Relaxed point defects in BiVO4 (I41/a)

Each is one defect in a periodic cell, named by the atoms that it adds and removes. Nearby atoms may have rearranged, and its site needn't be the most stable one. Unless it was free, the lattice is the bulk crystal's, which may come from another functional.

One O vacancy (Bi10O39V10, net moment 2 μB), relaxed in r2SCAN:
59
Lattice="7.6816 2.5605 -5.812 -2.5605 7.6816 -5.812 -2.5605 7.6816 5.812" pbc="T T T"
O 5.826 7.662 -8.198
O 4.395 10.162 -8.164
Bi 2.463 11.415 -7.328
V -0.015 8.939 -7.211
V 5.15 8.935 -7.234
O 6.439 4.508 -6.375
O 1.361 9.653 -6.393
O 3.962 8.194 -6.266
O -1.219 8.188 -6.238
O 3.874 5.655 -5.251
O 1.284 7.066 -5.263
O -1.224 10.701 -5.27
O 3.991 10.71 -5.208
O 1.148 12.238 -5.178
V 5.175 6.391 -4.357
Bi 2.601 3.814 -4.343
V 0.03 6.362 -4.343
Bi -2.482 8.899 -4.33
Bi 2.68 8.985 -4.272
V -0.03 11.434 -4.274
Bi 2.433 14.155 -4.196
O 4.482 7.683 -3.452
O 4.428 2.563 -3.403
O 0.777 5.138 -3.403
O 5.865 5.16 -3.404
O -0.678 7.638 -3.422
O 0.796 10.188 -3.418
O 0.652 15.313 -3.39
O -0.93 12.607 -3.301
O -1.71 10.075 -2.481
O 3.371 10.272 -2.446
O -2.015 15.406 -2.418
O 1.79 2.513 -2.309
O 3.292 4.951 -2.308
O 1.92 7.713 -2.313
O -3.339 12.805 -2.272
O 1.795 12.778 -2.326
V -2.294 11.54 -1.721
Bi 0.059 3.799 -1.451
Bi 0.144 8.878 -1.484
V 2.624 11.48 -1.483
V 2.611 6.336 -1.425
Bi 5.193 8.757 -1.304
Bi 0.015 13.987 -1.29
O 4.051 7.024 -0.582
O -1.2 7.065 -0.563
O -1.046 12.167 -0.556
O 1.229 5.624 -0.475
O 1.448 10.712 -0.504
O -3.445 10.627 -0.449
O 1.378 8.156 0.533
O -1.196 4.499 0.554
O 3.875 9.536 0.605
O -3.818 13.288 0.576
O -1.133 9.517 0.719
V -2.824 9.598 0.825
Bi 0.086 6.325 1.296
V 2.569 8.926 1.5
O -3.313 10.354 2.271
